Relaxed structures from a DFT study of an adlayer of Cp on Sc/Si-terminated ScSi(010) (axes c < a < b)

They can include metastable forms and reference structures, such as a clean host or a free molecule. Learned potentials proposed many of the starting structures, and made any amorphous part.

A slab (C40H40Sc44Si44), relaxed in rev-vdW-DF2 with the first 44 atoms held:
168
Lattice="13.552 0 0 -4.034 11.804 0 0 0 27.5" pbc="T T F"
Sc 0.741 0.536 6
Sc 8.998 1.61 6
Sc 3.703 2.683 6
Sc 11.96 3.756 6
Sc 6.666 4.829 6
Sc 1.371 5.902 6
Sc 9.628 6.975 6
Sc 4.334 8.048 6
Sc -0.961 9.121 6
Sc 7.296 10.194 6
Sc 2.001 11.267 6
Si 3.388 0 6.562
Si 11.645 1.073 6.562
Si 6.35 2.146 6.562
Si 1.056 3.219 6.562
Si 9.313 4.292 6.562
Si 4.018 5.365 6.562
Si -1.276 6.439 6.562
Si 6.981 7.512 6.562
Si 1.686 8.585 6.562
Si 9.943 9.658 6.562
Si 4.649 10.731 6.562
Si 10.164 0 8.182
Si 4.869 1.073 8.182
Si -0.425 2.146 8.182
Si 7.832 3.219 8.182
Si 2.537 4.292 8.182
Si 10.794 5.365 8.182
Si 5.5 6.439 8.182
Si 0.205 7.512 8.182
Si 8.462 8.585 8.182
Si 3.167 9.658 8.182
Si -2.127 10.731 8.182
Sc 7.517 0.536 8.744
Sc 2.222 1.61 8.744
Sc 10.479 2.683 8.744
Sc 5.184 3.756 8.744
Sc -0.11 4.829 8.744
Sc 8.147 5.902 8.744
Sc 2.852 6.975 8.744
Sc -2.442 8.048 8.744
Sc 5.815 9.121 8.744
Sc 0.52 10.194 8.744
Sc 8.777 11.267 8.744
Sc -0.403 2.145 10.929
Sc -2.109 10.709 10.949
Sc 6.137 11.791 10.934
Sc 4.885 1.055 10.957
Sc 7.84 3.215 10.954
Sc 2.539 4.285 10.951
Sc 10.775 5.344 10.96
Sc 5.501 6.434 10.965
Sc 0.207 7.503 10.957
Sc 8.47 8.569 10.953
Sc 3.163 9.649 10.965
Si 10.497 2.661 11.446
Si 7.518 0.511 11.52
Si 2.244 1.606 11.485
Si 5.197 3.756 11.494
Si -0.119 4.817 11.487
Si 8.132 5.895 11.537
Si 2.859 6.973 11.506
Si -2.429 8.021 11.504
Si 5.815 9.113 11.509
Si 0.527 10.174 11.55
Si 8.787 11.261 11.459
Si 0.745 0.537 13.012
Si 9.062 1.594 13.025
Si 11.956 3.706 13.026
Si 1.342 5.901 13.031
Si 3.736 2.655 13.056
Si 6.632 4.84 13.122
Si 9.636 6.966 13.085
Si 4.354 8.04 13.093
Si -0.955 9.061 13.12
Si 7.315 10.205 13.05
Si 1.998 11.246 13.144
Sc 9.964 9.667 13.668
Sc 11.762 1.058 13.809
Sc 6.421 2.162 13.775
Sc 1.14 3.196 13.844
Sc 9.292 4.228 13.826
Sc 4.66 10.793 13.841
Sc 3.311 0.012 13.87
Sc 3.92 5.297 13.851
Sc -1.348 6.355 13.945
Sc 1.714 8.488 13.926
Sc 6.997 7.583 13.961
H 1.923 4.936 15.217
H 8.256 11.375 15.245
H 6.199 11.24 15.328
H 11.71 2.408 15.409
H 4.763 4.121 15.38
H 3.444 7.695 15.403
H 7.494 1.178 15.493
H 9.58 2.603 15.543
H 3.942 9.715 15.602
H 1.635 9.747 15.698
H -0.174 4.007 15.762
C -0.717 4.947 15.833
C 2.08 0.758 15.949
C 7.445 2.21 15.905
C 8.649 3.04 15.94
C 2.491 4.233 15.868
H 10.747 4.172 15.936
C 11.417 5.027 15.913
H 8.61 5.802 15.925
H -2.94 10.555 15.912
C -2.018 11.143 15.851
H 1.223 1.427 16.013
C 7.972 6.673 15.987
C 8.346 8.052 15.985
H 9.369 8.44 15.979
H -0.445 9.59 15.969
C -0.71 10.633 16
C 5.366 11.433 16.019
C 12.42 0.302 16.065
C 3.434 1.109 16.128
C 12.289 1.739 16.072
C 3.937 4.41 16.074
C -0.182 6.218 16.126
C 4.164 10.654 16.129
H 0.87 6.461 16.223
C 6.584 6.601 16.21
C 2.712 7.834 16.206
C 7.177 8.811 16.221
C 0.177 11.725 16.158
H 3.804 2.119 16.266
H 6.015 5.687 16.326
C 11.092 6.353 16.276
C 6.088 7.922 16.342
C 1.638 8.793 16.257
H 1.251 11.668 16.333
C -1.27 7.092 16.37
H 7.125 9.879 16.387
H 10.118 6.718 16.549
H 5.075 8.204 16.604
H -1.204 8.122 16.693
C 6.731 2.465 17.091
C 9.546 0.371 17.207
C 8.607 3.753 17.169
C 1.957 4.011 17.174
C 8.795 11.703 17.34
H 10.342 1.073 17.433
H 5.819 1.96 17.4
C 12.579 2.164 17.399
H 0.906 3.991 17.432
C 4.196 4.196 17.441
C 2.79 7.196 17.447
C 3.608 10.925 17.403
H 9.372 4.425 17.555
C 1.112 8.734 17.584
H 9.014 10.681 17.647
H 3.482 6.403 17.703
H -1.085 3.18 17.769
C 7.424 3.437 17.839
H 2.726 10.45 17.819
H 5.181 4.189 17.888
C 8.468 0.051 18.049
H 0.326 9.368 17.987
C 2.99 3.939 18.107
C 12.929 1.045 18.158
C 1.803 7.752 18.292
H 7.118 3.85 18.8
H 8.279 0.497 19.024
H -0.33 1.053 19.206
H 2.871 3.766 19.175
H 1.595 7.44 19.314

A slab (C40H40Sc44Si44), relaxed in rev-vdW-DF2 with the first 44 atoms held:
168
Lattice="13.552 0 0 -4.034 11.804 0 0 0 27.5" pbc="T T F"
Sc 0.741 0.536 6
Sc 8.998 1.61 6
Sc 3.703 2.683 6
Sc 11.96 3.756 6
Sc 6.666 4.829 6
Sc 1.371 5.902 6
Sc 9.628 6.975 6
Sc 4.334 8.048 6
Sc -0.961 9.121 6
Sc 7.296 10.194 6
Sc 2.001 11.267 6
Si 3.388 0 6.562
Si 11.645 1.073 6.562
Si 6.35 2.146 6.562
Si 1.056 3.219 6.562
Si 9.313 4.292 6.562
Si 4.018 5.365 6.562
Si -1.276 6.439 6.562
Si 6.981 7.512 6.562
Si 1.686 8.585 6.562
Si 9.943 9.658 6.562
Si 4.649 10.731 6.562
Si 10.164 0 8.182
Si 4.869 1.073 8.182
Si -0.425 2.146 8.182
Si 7.832 3.219 8.182
Si 2.537 4.292 8.182
Si 10.794 5.365 8.182
Si 5.5 6.439 8.182
Si 0.205 7.512 8.182
Si 8.462 8.585 8.182
Si 3.167 9.658 8.182
Si -2.127 10.731 8.182
Sc 7.517 0.536 8.744
Sc 2.222 1.61 8.744
Sc 10.479 2.683 8.744
Sc 5.184 3.756 8.744
Sc -0.11 4.829 8.744
Sc 8.147 5.902 8.744
Sc 2.852 6.975 8.744
Sc -2.442 8.048 8.744
Sc 5.815 9.121 8.744
Sc 0.52 10.194 8.744
Sc 8.777 11.267 8.744
Sc -0.424 2.141 10.943
Sc 7.809 3.218 10.941
Sc 2.512 4.284 10.935
Sc 10.777 5.382 10.944
Sc 5.506 6.426 10.949
Sc 3.162 9.647 10.946
Sc 6.129 11.785 10.938
Sc 4.86 1.082 10.964
Sc 0.214 7.534 10.962
Sc 8.474 8.581 10.98
Sc -2.128 10.734 10.972
Si 7.511 0.531 11.467
Si 2.214 1.609 11.492
Si 10.463 2.684 11.464
Si 5.16 3.757 11.469
Si -0.131 4.831 11.498
Si 8.14 5.903 11.542
Si 2.867 6.965 11.456
Si -2.423 8.064 11.533
Si 5.832 9.107 11.524
Si 0.504 10.203 11.506
Si 8.769 11.25 11.537
Si 9.001 1.582 13.033
Si 3.665 2.723 13.047
Si 11.897 3.779 13.044
Si 1.388 5.926 12.999
Si 1.996 11.275 13.049
Si 0.776 0.522 13.07
Si 6.608 4.782 13.067
Si 9.663 6.99 13.091
Si 4.343 7.983 13.051
Si -0.946 9.175 13.144
Si 7.282 10.193 13.161
Sc 11.661 1.175 13.72
Sc 4.582 10.693 13.712
Sc 6.365 2.121 13.805
Sc 0.935 3.206 13.829
Sc 9.231 4.261 13.806
Sc -1.235 6.435 13.847
Sc 1.748 8.606 13.82
Sc 3.951 5.336 13.896
Sc 6.993 7.426 13.925
Sc 3.487 0.154 14.049
Sc 9.908 9.651 14
H 2.216 5.173 15.216
H 4.823 4.13 15.399
H 4.977 9.363 15.405
H 9.371 11.284 15.411
H 7.788 1.289 15.505
H 9.845 2.849 15.464
H 0.597 1.34 15.568
H 3.021 7.757 15.638
H -2.02 9.719 15.613
H 11.652 0.301 15.697
C -0.257 5.252 15.742
C 4.662 1.473 15.783
H 5.346 2.326 15.787
H 0.356 4.356 15.807
H 9.053 5.792 15.761
C 8.179 6.426 15.838
C 0.206 6.591 15.837
H 1.245 6.901 15.852
C 4.037 9.728 15.858
C 5.045 0.13 16.027
C 11.925 1.325 16.033
C 7.791 2.25 16.049
C 8.912 3.181 15.965
H 6.567 4.948 16.018
C -1.65 5.255 15.994
C 6.856 5.987 16.005
C 8.208 7.827 16.003
C 2.93 8.794 16.009
H 2.015 11.529 15.972
C 3.278 1.609 16.11
C -0.248 1.833 16.053
H 11.303 4.354 16.095
C 2.84 5.016 16.112
C -0.897 7.41 16.12
H 9.107 8.425 16.075
H 2.742 2.554 16.171
C 4.212 4.608 16.185
C -2.051 6.592 16.213
C 6.042 7.126 16.249
C 9.548 10.568 16.218
C 6.891 8.262 16.263
H -0.834 8.472 16.29
C -2.854 9.731 16.325
C -0.14 11.231 16.427
C 2.813 0.351 16.512
H 10.518 6.944 16.491
H 4.983 7.11 16.491
H 6.622 9.28 16.525
H -0.154 10.196 16.743
H 1.819 0.133 16.886
C 4.019 10.586 16.988
C 11.316 1.764 17.236
C -0.107 2.569 17.247
C 8.97 3.849 17.219
C 2.281 9.121 17.223
H 4.728 11.387 17.199
C 7.218 2.399 17.332
C 2.395 5.225 17.442
C 4.574 4.55 17.541
H 9.706 4.591 17.523
C 8.881 10.563 17.46
H 10.304 1.517 17.553
H 0.807 3.062 17.579
H 6.372 1.838 17.724
H 1.416 5.584 17.747
H 1.436 8.586 17.656
C -2.81 9.249 17.655
H 7.969 11.098 17.709
C 2.927 10.229 17.798
H 5.548 4.268 17.924
C 12.226 2.549 17.951
C 7.926 3.395 18.029
H -2.057 8.598 18.089
C 3.46 4.935 18.306
C 9.621 9.752 18.336
H 2.621 10.739 18.71
H 12.027 3.057 18.894
H 7.697 3.758 19.03
H 3.439 5.036 19.389
H 9.347 9.516 19.363

A slab (C45H45Sc44Si44), relaxed in rev-vdW-DF2 with the first 44 atoms held:
178
Lattice="13.552 0 0 -4.034 11.804 0 0 0 27.5" pbc="T T F"
Sc 0.741 0.536 6
Sc 8.998 1.61 6
Sc 3.703 2.683 6
Sc 11.96 3.756 6
Sc 6.666 4.829 6
Sc 1.371 5.902 6
Sc 9.628 6.975 6
Sc 4.334 8.048 6
Sc -0.961 9.121 6
Sc 7.296 10.194 6
Sc 2.001 11.267 6
Si 3.388 0 6.562
Si 11.645 1.073 6.562
Si 6.35 2.146 6.562
Si 1.056 3.219 6.562
Si 9.313 4.292 6.562
Si 4.018 5.365 6.562
Si -1.276 6.439 6.562
Si 6.981 7.512 6.562
Si 1.686 8.585 6.562
Si 9.943 9.658 6.562
Si 4.649 10.731 6.562
Si 10.164 0 8.182
Si 4.869 1.073 8.182
Si -0.425 2.146 8.182
Si 7.832 3.219 8.182
Si 2.537 4.292 8.182
Si 10.794 5.365 8.182
Si 5.5 6.439 8.182
Si 0.205 7.512 8.182
Si 8.462 8.585 8.182
Si 3.167 9.658 8.182
Si -2.127 10.731 8.182
Sc 7.517 0.536 8.744
Sc 2.222 1.61 8.744
Sc 10.479 2.683 8.744
Sc 5.184 3.756 8.744
Sc -0.11 4.829 8.744
Sc 8.147 5.902 8.744
Sc 2.852 6.975 8.744
Sc -2.442 8.048 8.744
Sc 5.815 9.121 8.744
Sc 0.52 10.194 8.744
Sc 8.777 11.267 8.744
Sc -0.405 2.133 10.93
Sc 2.535 4.295 10.941
Sc 6.14 11.792 10.945
Sc 4.884 1.071 10.963
Sc 7.829 3.22 10.955
Sc 10.763 5.363 10.962
Sc 5.496 6.444 10.967
Sc 0.188 7.51 10.96
Sc 8.453 8.581 10.974
Sc 3.157 9.66 10.953
Sc -2.124 10.718 10.964
Si 10.48 2.657 11.439
Si 7.525 0.524 11.506
Si 2.238 1.613 11.477
Si 5.182 3.767 11.464
Si -0.112 4.814 11.471
Si 8.126 5.909 11.516
Si 2.85 6.983 11.478
Si 5.813 9.13 11.509
Si 0.504 10.176 11.542
Si 8.779 11.259 11.507
Si -2.458 8.05 11.555
Si 0.773 0.534 13.024
Si 9.038 1.6 13.042
Si 3.704 2.721 13.018
Si 11.947 3.7 12.98
Si 1.369 5.899 13.008
Si 6.635 4.806 13.074
Si 9.562 6.992 13.121
Si 4.33 8.059 13.056
Si 7.289 10.191 13.097
Si 2.011 11.248 13.089
Si -0.973 9.104 13.161
Sc 11.757 1.16 13.835
Sc 6.38 2.14 13.838
Sc 9.303 4.265 13.805
Sc -1.327 6.306 13.791
Sc 3.416 0.064 13.869
Sc 3.993 5.383 13.889
Sc 1.709 8.48 13.899
Sc 4.661 10.793 13.878
Sc 1.035 3.242 13.99
Sc 9.911 9.718 13.954
Sc 6.871 7.438 14.088
H 1.888 5.135 15.244
H -0.124 0.824 15.324
H 4.459 3.852 15.317
H 3.181 10.49 15.33
H 9.518 2.75 15.435
H 3.25 8.06 15.353
H 6.068 10.63 15.442
H 8.406 10.552 15.41
H 9.973 8.287 15.53
H 0.766 9.399 15.503
H 7.543 1.231 15.608
H 10.684 1.074 15.693
H 10.84 3.981 15.702
C -0.707 4.879 15.694
C 11.422 4.897 15.674
C 4.296 1.223 15.828
H -0.143 3.954 15.825
C 5.369 6.677 15.843
C 2.887 1.402 15.867
C 12.931 1.614 15.906
H 5.034 2.022 15.877
H 2.397 2.373 15.893
C 8.614 3.173 15.906
C 11.006 6.214 15.938
H 4.353 6.278 15.874
C 7.487 2.255 16.032
C 2.34 4.453 15.986
H 6.612 4.819 15.984
C -0.263 6.182 15.989
H 9.982 6.535 16.025
C 0.533 11.661 16.04
C 2.301 0.146 16.084
C 3.778 4.252 16.093
C 6.533 5.896 16.062
H 0.761 6.489 16.146
C -1.391 7.018 16.09
C 2.471 7.986 16.128
C 3.876 10.767 16.14
C 5.298 11.051 16.121
H 1.52 11.243 16.139
C 11.506 1.64 16.171
C 5.662 8.02 16.199
C 1.267 8.759 16.242
C 9.113 10.276 16.208
C -0.706 10.99 16.166
H -1.37 8.079 16.275
H 4.935 8.812 16.301
C 9.933 9.102 16.269
H -2.777 11.731 16.258
H -0.893 9.946 16.36
C 7.552 6.776 16.468
C 7.006 8.084 16.576
H 8.53 6.483 16.816
H 7.51 8.956 16.974
C 0.005 2.114 17.09
C 8.688 3.894 17.128
H 1.066 2.136 17.293
C 6.941 2.449 17.321
C 1.873 4.49 17.342
C 11.309 2.18 17.446
C 4.102 4.074 17.439
H 9.45 4.621 17.399
C 2.745 7.45 17.407
C 9.057 10.823 17.505
C 3.432 10.859 17.465
C 5.672 11.262 17.471
C 0.817 8.661 17.572
C 10.34 8.937 17.614
H 0.87 4.754 17.657
H 3.604 6.849 17.683
H 6.132 1.866 17.756
H 5.088 3.835 17.82
H 2.415 10.703 17.812
H 6.686 11.401 17.817
H 8.568 11.745 17.792
H 10.345 2.297 17.93
C 12.569 2.497 17.995
C 7.647 3.481 17.965
H -2.595 8.136 18.011
H -0.082 9.107 17.989
C 2.924 4.206 18.204
C 1.724 7.85 18.277
C 4.539 11.167 18.278
C 9.81 10.002 18.359
H -0.808 2.953 18.969
H 7.429 3.886 18.953
H 2.86 4.146 19.289
H 1.635 7.561 19.323
H 9.994 10.19 19.415
H 4.512 11.311 19.357

A slab (C45H45Sc44Si44), relaxed in rev-vdW-DF2 with the first 44 atoms held:
178
Lattice="13.552 0 0 -4.034 11.804 0 0 0 27.5" pbc="T T F"
Sc 0.741 0.536 6
Sc 8.998 1.61 6
Sc 3.703 2.683 6
Sc 11.96 3.756 6
Sc 6.666 4.829 6
Sc 1.371 5.902 6
Sc 9.628 6.975 6
Sc 4.334 8.048 6
Sc -0.961 9.121 6
Sc 7.296 10.194 6
Sc 2.001 11.267 6
Si 3.388 0 6.562
Si 11.645 1.073 6.562
Si 6.35 2.146 6.562
Si 1.056 3.219 6.562
Si 9.313 4.292 6.562
Si 4.018 5.365 6.562
Si -1.276 6.439 6.562
Si 6.981 7.512 6.562
Si 1.686 8.585 6.562
Si 9.943 9.658 6.562
Si 4.649 10.731 6.562
Si 10.164 0 8.182
Si 4.869 1.073 8.182
Si -0.425 2.146 8.182
Si 7.832 3.219 8.182
Si 2.537 4.292 8.182
Si 10.794 5.365 8.182
Si 5.5 6.439 8.182
Si 0.205 7.512 8.182
Si 8.462 8.585 8.182
Si 3.167 9.658 8.182
Si -2.127 10.731 8.182
Sc 7.517 0.536 8.744
Sc 2.222 1.61 8.744
Sc 10.479 2.683 8.744
Sc 5.184 3.756 8.744
Sc -0.11 4.829 8.744
Sc 8.147 5.902 8.744
Sc 2.852 6.975 8.744
Sc -2.442 8.048 8.744
Sc 5.815 9.121 8.744
Sc 0.52 10.194 8.744
Sc 8.777 11.267 8.744
Sc 10.185 0.001 10.942
Sc -0.399 2.145 10.929
Sc 2.531 4.297 10.928
Sc 4.903 1.079 10.961
Sc 7.841 3.228 10.96
Sc 10.777 5.376 10.964
Sc 5.499 6.453 10.953
Sc 0.193 7.528 10.964
Sc 8.47 8.599 10.967
Sc 3.163 9.66 10.963
Sc -2.11 10.726 10.963
Si 10.498 2.672 11.443
Si 7.539 0.526 11.512
Si 2.243 1.616 11.473
Si 5.197 3.788 11.46
Si -0.112 4.829 11.462
Si 8.135 5.926 11.525
Si 2.85 6.98 11.491
Si 5.821 9.134 11.512
Si 8.792 11.274 11.498
Si -2.44 8.067 11.555
Si 0.521 10.194 11.561
Si 0.777 0.533 13.026
Si 9.06 1.606 13.034
Si 3.729 2.72 12.99
Si 11.97 3.716 12.988
Si 1.345 5.903 13.018
Si 6.643 4.838 13.094
Si 9.596 7.015 13.121
Si 4.337 8.048 13.064
Si 7.295 10.228 13.08
Si 2.044 11.259 13.124
Si -0.971 9.132 13.176
Sc 3.445 0.111 13.836
Sc 9.312 4.274 13.766
Sc 3.921 5.279 13.818
Sc -1.312 6.346 13.838
Sc 11.802 1.173 13.89
Sc 6.379 2.173 13.857
Sc 1.084 3.205 13.892
Sc 1.699 8.519 13.916
Sc 4.694 10.81 13.894
Sc 6.963 7.521 13.96
Sc 9.897 9.74 13.991
H 2.386 5.647 15.29
H 3.238 7.89 15.328
H 9.48 2.74 15.369
H -0.179 0.731 15.456
H 7.526 1.164 15.608
H 5.192 5.147 15.564
H 5.302 7.505 15.566
H 4.086 9.616 15.591
H 1.062 9.666 15.563
H 8.04 9.837 15.575
H 10.732 1.431 15.735
C 2.79 1.519 15.722
C 4.215 1.491 15.745
H 10.766 4.093 15.667
C -0.743 4.905 15.744
C 11.387 4.982 15.68
H 7.532 5.932 15.675
H 10.319 8.409 15.688
H 6.39 10.997 15.723
H 4.824 2.397 15.774
H 2.235 2.455 15.781
C 8.557 3.149 15.81
H -0.2 3.959 15.788
C 2.886 4.832 15.849
C 2.325 0.218 16.012
C 4.622 0.168 16.034
C -0.536 1.631 15.978
C 7.458 2.204 15.991
C 11.003 6.302 15.983
C -0.26 6.185 16.072
H 9.98 6.65 16.074
C 4.206 10.575 16.122
C 11.614 1.896 16.208
C 4.313 4.858 16.167
C 7.376 6.863 16.242
C -1.367 7.056 16.177
C 6.184 7.681 16.2
C 2.526 8.02 16.158
C 1.346 8.836 16.229
C 8.897 10.071 16.219
C -0.586 11.187 16.165
H 1.613 11.643 16.177
H -2.729 11.698 16.175
H 0.769 6.462 16.264
C 10.078 9.262 16.329
C 5.473 11.25 16.267
H -1.291 8.109 16.39
H -0.663 10.133 16.373
C 8.589 3.961 16.976
C 2.234 4.437 17.065
C 0.138 2.073 17.165
H 1.166 4.44 17.236
H 9.307 4.745 17.189
C 6.887 2.48 17.25
C 3.469 10.795 17.319
H 1.183 1.929 17.399
C 11.483 2.535 17.445
C 2.761 7.469 17.424
C 6.107 8.394 17.416
C 8.776 10.789 17.434
C 9.483 0.089 17.518
C 4.467 4.456 17.489
C 8.003 7.131 17.485
C 0.887 8.766 17.57
C -2.907 9.493 17.599
H 2.507 10.36 17.56
H 6.063 1.933 17.703
H 3.585 6.811 17.679
H 5.312 9.074 17.706
H 7.976 11.475 17.685
C 7.562 3.568 17.832
H 8.935 6.706 17.849
H 10.277 0.682 17.949
H 10.547 2.873 17.882
C -0.791 2.65 18.025
C 3.192 4.166 18.03
H 5.413 4.403 18.009
H -2.019 9.022 18.011
H 0.048 9.307 17.996
C 7.23 8.063 18.189
C 4.228 11.611 18.155
C 1.744 7.92 18.286
C 9.852 10.449 18.261
H 7.334 4.035 18.789
H -0.567 3.119 18.982
H 2.996 3.827 19.046
H 7.952 0.191 19.125
H 7.497 8.512 19.143
H -3.491 10.879 19.24
H 1.631 7.642 19.332

A slab (C45H45Sc44Si44), relaxed in rev-vdW-DF2 with the first 44 atoms held:
178
Lattice="13.552 0 0 -4.034 11.804 0 0 0 27.5" pbc="T T F"
Sc 0.741 0.536 6
Sc 8.998 1.61 6
Sc 3.703 2.683 6
Sc 11.96 3.756 6
Sc 6.666 4.829 6
Sc 1.371 5.902 6
Sc 9.628 6.975 6
Sc 4.334 8.048 6
Sc -0.961 9.121 6
Sc 7.296 10.194 6
Sc 2.001 11.267 6
Si 3.388 0 6.562
Si 11.645 1.073 6.562
Si 6.35 2.146 6.562
Si 1.056 3.219 6.562
Si 9.313 4.292 6.562
Si 4.018 5.365 6.562
Si -1.276 6.439 6.562
Si 6.981 7.512 6.562
Si 1.686 8.585 6.562
Si 9.943 9.658 6.562
Si 4.649 10.731 6.562
Si 10.164 0 8.182
Si 4.869 1.073 8.182
Si -0.425 2.146 8.182
Si 7.832 3.219 8.182
Si 2.537 4.292 8.182
Si 10.794 5.365 8.182
Si 5.5 6.439 8.182
Si 0.205 7.512 8.182
Si 8.462 8.585 8.182
Si 3.167 9.658 8.182
Si -2.127 10.731 8.182
Sc 7.517 0.536 8.744
Sc 2.222 1.61 8.744
Sc 10.479 2.683 8.744
Sc 5.184 3.756 8.744
Sc -0.11 4.829 8.744
Sc 8.147 5.902 8.744
Sc 2.852 6.975 8.744
Sc -2.442 8.048 8.744
Sc 5.815 9.121 8.744
Sc 0.52 10.194 8.744
Sc 8.777 11.267 8.744
Sc -0.393 2.142 10.931
Sc 2.547 4.303 10.941
Sc 6.154 11.8 10.946
Sc 4.897 1.079 10.964
Sc 7.84 3.227 10.955
Sc 10.776 5.371 10.962
Sc 5.509 6.451 10.967
Sc 0.202 7.519 10.959
Sc 8.468 8.589 10.973
Sc 3.172 9.667 10.953
Sc -2.108 10.727 10.964
Si 10.493 2.667 11.439
Si 7.54 0.533 11.506
Si 2.253 1.623 11.475
Si 5.195 3.776 11.463
Si -0.099 4.823 11.472
Si 8.14 5.918 11.52
Si 2.866 6.992 11.475
Si 5.83 9.138 11.511
Si 0.52 10.185 11.541
Si 8.796 11.268 11.506
Si -2.442 8.06 11.557
Si 0.792 0.544 13.024
Si 9.054 1.61 13.043
Si 3.717 2.732 13.017
Si 11.959 3.711 12.983
Si 1.387 5.911 13.004
Si 6.646 4.813 13.076
Si 9.582 7.002 13.124
Si 4.347 8.064 13.054
Si 7.309 10.201 13.097
Si 2.03 11.254 13.088
Si -0.953 9.118 13.162
Sc 11.777 1.172 13.837
Sc 6.394 2.147 13.84
Sc 9.315 4.278 13.803
Sc -1.301 6.322 13.784
Sc 3.443 0.081 13.875
Sc 4.002 5.39 13.899
Sc 1.733 8.491 13.906
Sc 9.932 9.73 13.948
Sc 4.686 10.803 13.874
Sc 1.048 3.255 13.986
Sc 6.899 7.454 14.075
H 1.959 5.168 15.23
H -0.078 0.854 15.325
H 4.532 3.886 15.325
H 3.21 10.56 15.332
H 9.572 2.784 15.437
H 3.3 8.117 15.359
H 8.46 10.584 15.41
H 6.108 10.666 15.421
H 10.028 8.316 15.53
H 0.812 9.435 15.513
H 7.599 1.268 15.606
H 10.731 1.101 15.708
H 10.897 4.015 15.715
C -0.648 4.913 15.687
C 11.481 4.928 15.686
C 4.351 1.256 15.817
H -0.081 3.991 15.825
C 5.415 6.711 15.846
C 2.943 1.441 15.866
C 12.98 1.649 15.902
H 5.093 2.052 15.871
H 2.457 2.414 15.884
C 8.667 3.207 15.908
C 11.067 6.247 15.945
H 4.398 6.318 15.873
C 7.539 2.29 16.032
C 2.411 4.496 15.982
H 6.654 4.85 15.985
C -0.202 6.219 15.969
H 10.043 6.567 16.041
C 0.583 11.694 16.043
C 2.353 0.189 16.097
C 3.845 4.28 16.099
C 6.578 5.927 16.059
H 0.823 6.527 16.118
C -1.329 7.054 16.08
C 2.523 8.031 16.134
C 3.921 10.807 16.139
C 5.343 11.084 16.11
H 1.568 11.273 16.145
C 11.556 1.67 16.177
C 5.714 8.055 16.192
C 9.17 10.309 16.205
C -0.657 11.029 16.18
H -1.309 8.115 16.259
C 1.315 8.795 16.251
H 4.99 8.849 16.296
C 9.991 9.135 16.265
H -2.725 11.778 16.273
H -0.847 9.987 16.383
C 7.602 6.806 16.454
C 7.062 8.116 16.559
H 8.581 6.51 16.797
H 7.57 8.988 16.951
C 0.059 2.155 17.082
C 8.742 3.926 17.132
H 1.121 2.183 17.279
C 6.993 2.482 17.32
C 1.933 4.537 17.334
C 4.158 4.102 17.447
H 9.504 4.652 17.405
C 2.802 7.494 17.412
C 11.366 2.211 17.453
C 3.489 10.891 17.47
C 9.118 10.857 17.501
C 5.732 11.279 17.459
H 0.93 4.807 17.642
C 0.866 8.691 17.58
C 10.401 8.971 17.609
H 3.665 6.898 17.686
H 6.185 1.898 17.755
H 5.139 3.856 17.835
H 2.474 10.741 17.823
H 6.751 11.404 17.796
H 8.631 11.779 17.79
H 10.403 2.325 17.942
C 12.627 2.536 17.992
C 7.7 3.512 17.967
H -2.533 8.17 18.004
H -0.037 9.128 17.999
C 2.976 4.243 18.203
C 1.78 7.885 18.284
C 4.605 11.183 18.276
C 9.874 10.037 18.354
H -0.745 2.994 18.964
H 7.482 3.915 18.956
H 2.903 4.183 19.288
H 1.693 7.591 19.329
H -3.49 10.225 19.41
H 4.59 11.312 19.356
